Relaxed surfaces of C9Zr6Sc4F2K (R-3m)

Miller indices refer to the conventional cell with roughly a = 3.3 Å, c = 91.9 Å. A slab's termination, or an adsorbate's site, needn't be the most stable one. Unless it was free, the lattice is the bulk crystal's, which may come from another functional.

A (0001) slab (18 C, 4 F, 2 K, 8 Sc and 12 Zr atoms), relaxed in r2SCAN+rVV10 with the first 34 atoms held:
44
Lattice="3.3328 0 0 0 5.7726 0 0 0 46.0804" pbc="T T F"
C 0 0 12.117
C 1.666 2.886 12.117
Zr 0 1.924 13.645
Zr 1.666 4.811 13.645
C 1.666 0.962 14.875
C 0 3.848 14.875
Zr 0 0 16.344
Zr 1.666 2.886 16.344
C 0 1.924 17.585
C 1.666 4.811 17.585
Sc 1.666 0.962 18.971
Sc 0 3.848 18.971
C 0 0 20.365
C 1.666 2.886 20.365
Zr 0 1.924 21.656
Zr 1.666 4.811 21.656
C 1.666 0.962 23.04
C 0 3.848 23.04
Zr 0 0 24.424
Zr 1.666 2.886 24.424
C 0 1.924 25.716
C 1.666 4.811 25.716
Sc 1.666 0.962 27.109
Sc 0 3.848 27.109
C 0 0 28.496
C 1.666 2.886 28.496
Zr 0 1.924 29.736
Zr 1.666 4.811 29.736
C 1.666 0.962 31.206
C 0 3.848 31.206
Zr 0 0 32.436
Zr 1.666 2.886 32.436
C 0 1.924 33.963
C 1.666 4.811 33.963
K 0 0.074 7.836
F 1.666 4.905 9.581
F 0 1.861 9.668
Sc 1.666 0.974 11.026
Sc 0 3.835 11.012
Sc 1.666 0.95 35.054
Sc 0 3.862 35.068
F 0 0.063 36.413
F 1.666 2.792 36.499
K 0 1.85 38.244

A (1 0 -1 22) slab (45 C, 10 F, 5 K, 20 Sc and 30 Zr atoms), relaxed in r2SCAN+rVV10:
110
Lattice="3.3328 0 0 0 37.1417 0 0 0 25.6451" pbc="T T F"
K 0 24.334 7.252
F 1.666 26.672 7.922
Sc 0 28.381 8.018
C 1.666 2.64 8.134
C 1.666 5.884 8.128
C 1.666 12.537 8.142
C 1.666 15.82 8.147
C 1.666 29.74 8.123
C 1.666 33.062 8.119
C 1.666 36.364 8.134
Sc 0 0.958 8.151
Zr 0 4.208 8.169
Zr 0 7.554 8.16
C 1.666 9.111 8.15
Sc 0 10.84 8.167
Zr 0 14.093 8.202
Zr 0 17.41 8.224
C 1.666 19.135 8.189
Zr 0 31.558 8.152
Zr 0 34.847 8.158
Sc 0 20.57 8.285
F 1.666 22.512 8.331
K 1.666 25.955 10.301
F 0 28.076 10.251
Sc 1.666 29.989 10.316
C 0 4.263 10.411
C 0 7.535 10.426
C 0 14.145 10.429
C 0 31.39 10.427
Zr 1.666 33.208 10.434
C 0 34.748 10.425
Zr 1.666 36.516 10.424
C 0 0.908 10.477
Sc 1.666 2.599 10.467
Zr 1.666 5.861 10.493
Zr 1.666 9.21 10.464
C 0 10.794 10.487
Sc 1.666 12.476 10.485
Zr 1.666 15.717 10.529
C 0 17.451 10.46
Zr 1.666 19.024 10.533
C 0 20.82 10.49
Sc 1.666 22.233 10.594
F 0 24.094 10.695
F 1.666 29.708 12.657
Sc 0 31.647 12.675
Zr 0 1.008 12.768
C 1.666 2.56 12.841
Sc 0 4.243 12.812
C 1.666 5.912 12.783
Zr 0 7.507 12.837
C 1.666 9.179 12.823
Zr 0 10.851 12.808
Sc 0 14.116 12.833
C 1.666 15.798 12.804
C 1.666 19.109 12.837
C 1.666 22.465 12.848
K 0 27.75 12.823
C 1.666 33.035 12.797
Zr 0 34.846 12.77
C 1.666 36.391 12.808
C 1.666 12.447 12.862
Zr 0 17.35 12.877
Zr 0 20.654 12.875
Sc 0 23.853 12.97
F 1.666 25.792 12.988
F 0 31.406 14.95
Zr 1.666 2.641 15.116
Sc 1.666 33.267 15.052
Zr 1.666 36.476 15.112
C 0 0.907 15.185
C 0 4.213 15.217
Sc 1.666 5.882 15.16
C 0 7.565 15.158
Zr 1.666 9.148 15.181
C 0 10.823 15.219
Zr 1.666 12.497 15.152
C 0 14.096 15.234
Sc 1.666 15.759 15.178
C 0 17.451 15.168
Zr 1.666 18.984 15.221
C 0 20.752 15.22
Zr 1.666 22.292 15.211
C 0 24.11 15.218
C 0 34.68 15.155
Sc 1.666 25.511 15.33
K 1.666 29.545 15.344
F 0 27.424 15.394
F 1.666 32.988 17.314
Zr 0 0.949 17.421
Zr 0 4.266 17.443
Sc 0 34.93 17.36
C 1.666 2.538 17.498
C 1.666 5.822 17.503
Sc 0 7.518 17.478
C 1.666 9.247 17.495
Zr 0 10.804 17.485
C 1.666 12.475 17.517
Zr 0 14.151 17.476
C 1.666 15.719 17.511
Sc 0 17.401 17.494
C 1.666 19.136 17.511
Zr 0 20.653 17.487
C 1.666 22.438 17.526
Zr 0 23.942 17.493
C 1.666 25.76 17.522
C 1.666 36.365 17.456
Sc 0 27.119 17.627
F 1.666 28.828 17.723
K 0 31.166 18.394
